Relaxed point defects in CdS2Sr2F2 (P42/nmc)

Each is one defect in a periodic cell, named by the atoms that it adds and removes. Nearby atoms may have rearranged, and its site needn't be the most stable one. Unless it was free, the lattice is the bulk crystal's, which may come from another functional.

O in place of one F atom (Cd16F31OS32Sr32, charge +1), loosely relaxed in r2SCAN:
112
Lattice="7.939 7.939 0 -7.939 7.939 0 0 0 18.2827" pbc="T T T"
Cd 3.973 7.923 -0.002
Cd 0.017 7.952 -0.002
S 0.022 1.992 1.631
S -3.872 5.913 1.594
S 0.004 5.959 1.65
S -0.029 13.892 1.635
S 3.992 5.947 1.672
S -3.982 9.919 1.673
S -0.016 9.928 1.666
S 3.995 9.912 1.658
Sr -5.85 7.727 2.805
Sr 1.959 4.044 3.011
Sr -1.946 3.968 3.148
Sr -1.976 7.961 3.133
Sr 1.994 7.952 3.108
Sr 5.972 8.031 3.093
Sr 1.993 11.87 3.097
Sr -1.99 11.926 3.157
F 3.862 3.864 4.549
F -3.962 3.975 4.54
F -5.935 5.942 4.523
F -4.039 8.005 4.508
F 3.99 7.954 4.536
F 0.084 3.911 4.596
F -1.971 5.965 4.601
F 1.999 5.96 4.565
F 6.058 6.062 4.598
F 0.01 7.947 4.552
O -7.684 8.187 4.563
F -6.599 9.264 4.566
F -1.988 9.936 4.623
F 1.984 9.925 4.586
F 0.012 11.926 4.556
F -1.977 2.014 4.656
Sr -3.981 5.976 5.997
Sr 0.022 5.969 6.023
Sr 3.988 5.959 5.989
Sr 0.014 9.936 6.029
Sr 3.939 9.934 6.029
Sr -3.923 9.892 6.11
Sr 0.084 13.897 6.062
Sr -0.171 2.105 6.332
S 2 3.947 7.469
S -2.065 4.018 7.544
S 1.992 7.932 7.481
S 5.936 7.945 7.505
S -5.948 7.959 7.512
S -1.979 7.959 7.483
S -1.985 11.923 7.464
S 1.984 11.921 7.493
Cd 1.992 5.954 9.136
Cd -1.966 9.948 9.15
Cd 1.969 9.921 9.14
Cd -1.984 13.884 9.147
Cd -5.938 5.961 9.158
Cd -1.995 6.01 9.17
Cd -5.933 9.933 9.175
Cd 5.872 9.93 9.189
S -0.017 1.989 10.76
S -3.971 5.969 10.805
S 0.007 5.956 10.774
S 3.969 5.951 10.776
S -3.956 9.931 10.787
S -0.002 9.932 10.786
S 3.933 9.927 10.813
S 0 13.899 10.779
Sr -1.984 3.978 12.264
Sr 1.986 3.974 12.256
Sr -5.955 7.941 12.264
Sr -1.981 7.946 12.27
Sr 1.981 7.937 12.258
Sr 5.957 7.935 12.265
Sr -1.982 11.915 12.265
Sr 1.98 11.917 12.264
F 0.003 0.001 13.738
F -1.981 1.985 13.685
F 1.985 1.988 13.687
F -3.97 3.976 13.733
F 0.004 3.972 13.728
F 3.969 3.974 13.73
F -5.955 5.961 13.7
F -1.98 5.959 13.695
F 1.987 5.953 13.689
F -3.97 7.944 13.739
F 0.005 7.941 13.735
F 3.969 7.935 13.729
F -1.982 9.931 13.695
F 1.984 9.925 13.686
F 0.001 11.916 13.738
F -1.981 13.895 13.698
Sr 0.005 1.989 15.161
Sr -3.968 5.955 15.167
Sr 0.009 5.955 15.164
Sr 3.968 5.953 15.166
Sr -3.97 9.931 15.162
Sr 0.009 9.927 15.163
Sr 3.968 9.922 15.153
Sr 0.004 13.894 15.174
S -1.977 3.964 16.612
S 1.993 3.972 16.649
S -1.954 7.945 16.622
S 1.995 7.936 16.645
S 5.946 7.939 16.629
S -1.984 11.907 16.642
S 1.988 11.905 16.646
S -5.94 7.939 16.668
Cd -3.899 7.954 18.249
Cd -0.017 3.976 18.259
Cd 7.91 7.952 18.251
Cd -3.953 11.903 18.28
Cd 0 11.888 18.274
Cd 3.992 11.856 18.252

O in place of one F atom (Cd32F63OS64Sr64, charge -1), relaxed in r2SCAN:
224
Lattice="15.878 0 0 0 15.878 0 0 0 18.2827" pbc="T T T"
Cd 0 0 0.024
Cd 3.944 0 0.022
Cd 7.939 0 0.002
Cd 11.933 -0.001 0.021
Cd 7.939 3.961 0
Cd 7.939 11.916 0
S 0 2.022 1.611
S 3.987 2 1.641
S 11.891 2 1.64
S 0 5.968 1.634
S 3.978 5.959 1.638
S 7.939 5.955 1.643
S 11.899 5.959 1.638
S 0 9.909 1.634
S 3.978 9.918 1.638
S 7.939 9.922 1.643
S 11.9 9.918 1.638
S 0 13.855 1.61
S 3.987 13.877 1.641
S 11.891 13.877 1.64
S 7.939 1.985 1.651
S 7.939 13.893 1.651
Sr 5.934 0 3.123
Sr 9.945 0 3.123
Sr 1.992 3.972 3.103
Sr 5.957 3.971 3.115
Sr 9.922 3.971 3.114
Sr 13.886 3.972 3.103
Sr 1.981 7.938 3.116
Sr 5.954 7.939 3.115
Sr 9.925 7.939 3.115
Sr 13.898 7.939 3.116
Sr 1.992 11.905 3.103
Sr 5.957 11.908 3.114
Sr 9.922 11.907 3.114
Sr 13.886 11.904 3.102
Sr 1.904 -0.001 3.206
Sr 13.975 -0.001 3.206
F 0 3.973 4.518
F 3.971 7.937 4.549
F 11.908 7.937 4.549
F 0 11.901 4.518
F 11.888 11.883 4.549
O 0.001 15.876 4.537
F 7.94 15.876 4.545
F 3.981 -0.001 4.584
F 11.899 -0.002 4.584
F 5.959 1.99 4.595
F 9.918 1.99 4.595
F 2.059 2.058 4.593
F 13.818 2.058 4.592
F 3.992 3.99 4.552
F 7.94 3.971 4.554
F 11.887 3.991 4.551
F 1.987 5.958 4.588
F 5.958 5.961 4.594
F 9.918 5.961 4.593
F 13.889 5.958 4.588
F 0.001 7.937 4.557
F 7.94 7.938 4.55
F 1.987 9.92 4.588
F 5.958 9.918 4.593
F 9.918 9.918 4.593
F 13.889 9.92 4.588
F 3.992 11.884 4.55
F 7.94 11.904 4.553
F 2.06 13.819 4.592
F 13.818 13.819 4.591
F 5.959 13.889 4.594
F 9.918 13.889 4.594
Sr -0.001 1.88 5.924
Sr 0 13.995 5.924
Sr 3.977 1.992 6.039
Sr 7.939 1.981 6.027
Sr 11.9 1.992 6.039
Sr -0.001 5.927 6.022
Sr 3.967 5.955 6.029
Sr 7.938 5.954 6.028
Sr 11.91 5.955 6.029
Sr -0.001 9.948 6.022
Sr 3.967 9.92 6.029
Sr 7.938 9.922 6.028
Sr 11.91 9.92 6.028
Sr 3.977 13.883 6.039
Sr 7.939 13.894 6.027
Sr 11.901 13.883 6.039
S 2.031 -0.001 7.533
S 5.974 -0.001 7.505
S 9.904 -0.001 7.505
S 13.847 -0.001 7.533
S 2.005 3.986 7.504
S 5.962 3.971 7.505
S 9.916 3.971 7.504
S 13.873 3.985 7.504
S 1.988 7.938 7.497
S 5.959 7.938 7.501
S 9.919 7.938 7.501
S 13.889 7.938 7.497
S 2.005 11.891 7.503
S 5.962 11.906 7.504
S 9.916 11.906 7.504
S 13.873 11.891 7.503
Cd 1.97 1.995 9.134
Cd 13.908 1.994 9.134
Cd 1.983 5.954 9.143
Cd 5.954 5.953 9.149
Cd 9.924 5.953 9.149
Cd 13.895 5.953 9.143
Cd 1.983 9.923 9.142
Cd 5.954 9.924 9.149
Cd 9.925 9.924 9.149
Cd 13.895 9.923 9.142
Cd 1.97 13.882 9.134
Cd 13.908 13.882 9.134
Cd 5.954 1.981 9.151
Cd 9.924 1.981 9.151
Cd 5.954 13.895 9.151
Cd 9.925 13.895 9.151
S 0 1.988 10.804
S 3.97 1.994 10.795
S 7.939 1.989 10.798
S 11.908 1.994 10.795
S 0 5.96 10.798
S 3.972 5.956 10.795
S 7.939 5.957 10.795
S 11.906 5.956 10.795
S 0 9.916 10.798
S 3.973 9.921 10.795
S 7.939 9.92 10.795
S 11.906 9.921 10.795
S 0 13.888 10.803
S 3.97 13.883 10.795
S 7.939 13.888 10.799
S 11.908 13.883 10.795
Sr 1.986 0 12.251
Sr 5.953 0 12.258
Sr 9.925 0 12.258
Sr 13.894 0 12.251
Sr 1.984 3.966 12.257
Sr 5.955 3.965 12.26
Sr 9.924 3.966 12.26
Sr 13.895 3.966 12.257
Sr 1.985 7.939 12.255
Sr 5.955 7.939 12.258
Sr 9.924 7.939 12.258
Sr 13.894 7.939 12.255
Sr 1.984 11.912 12.257
Sr 5.955 11.913 12.26
Sr 9.924 11.913 12.26
Sr 13.895 11.912 12.257
F 0.001 -0.001 13.731
F 3.97 -0.001 13.733
F 7.94 -0.001 13.733
F 11.909 -0.001 13.733
F 1.984 1.983 13.693
F 5.953 1.983 13.698
F 9.922 1.983 13.698
F 13.892 1.983 13.693
F 0.001 3.967 13.735
F 3.971 3.967 13.734
F 7.94 3.966 13.736
F 11.908 3.967 13.734
F 1.985 5.955 13.688
F 5.955 5.954 13.691
F 9.921 5.954 13.691
F 13.891 5.955 13.688
F 0.001 7.938 13.732
F 3.971 7.938 13.733
F 7.94 7.938 13.734
F 11.909 7.938 13.733
F 1.985 9.924 13.688
F 5.954 9.925 13.691
F 9.921 9.924 13.691
F 13.891 9.924 13.688
F 0.001 11.909 13.735
F 3.971 11.909 13.734
F 7.94 11.91 13.736
F 11.908 11.909 13.734
F 1.984 13.896 13.693
F 5.953 13.896 13.698
F 9.922 13.896 13.698
F 13.892 13.896 13.693
Sr -0.001 1.981 15.172
Sr 3.966 1.981 15.173
Sr 7.938 1.979 15.174
Sr 11.91 1.981 15.173
Sr -0.001 5.953 15.162
Sr 3.968 5.952 15.165
Sr 7.938 5.952 15.168
Sr 11.908 5.952 15.165
Sr -0.001 9.923 15.162
Sr 3.968 9.924 15.165
Sr 7.938 9.925 15.168
Sr 11.908 9.924 15.165
Sr -0.001 13.896 15.173
Sr 3.966 13.896 15.173
Sr 7.938 13.897 15.174
Sr 11.91 13.896 15.173
S 1.981 0 16.631
S 5.948 0 16.646
S 9.929 0 16.645
S 13.896 0 16.631
S 1.99 3.987 16.621
S 5.958 3.976 16.631
S 9.919 3.976 16.631
S 13.887 3.987 16.622
S 1.986 7.938 16.625
S 5.955 7.938 16.632
S 9.922 7.938 16.632
S 13.891 7.938 16.625
S 1.99 11.891 16.621
S 5.958 11.901 16.631
S 9.92 11.901 16.631
S 13.887 11.89 16.621
Cd 0 3.979 18.271
Cd 3.971 3.965 18.279
Cd 11.906 3.965 18.279
Cd 0 7.939 18.273
Cd 3.966 7.939 18.277
Cd 7.938 7.938 18.279
Cd 11.911 7.938 18.277
Cd 0 11.898 18.27
Cd 3.97 11.913 18.279
Cd 11.907 11.912 18.279
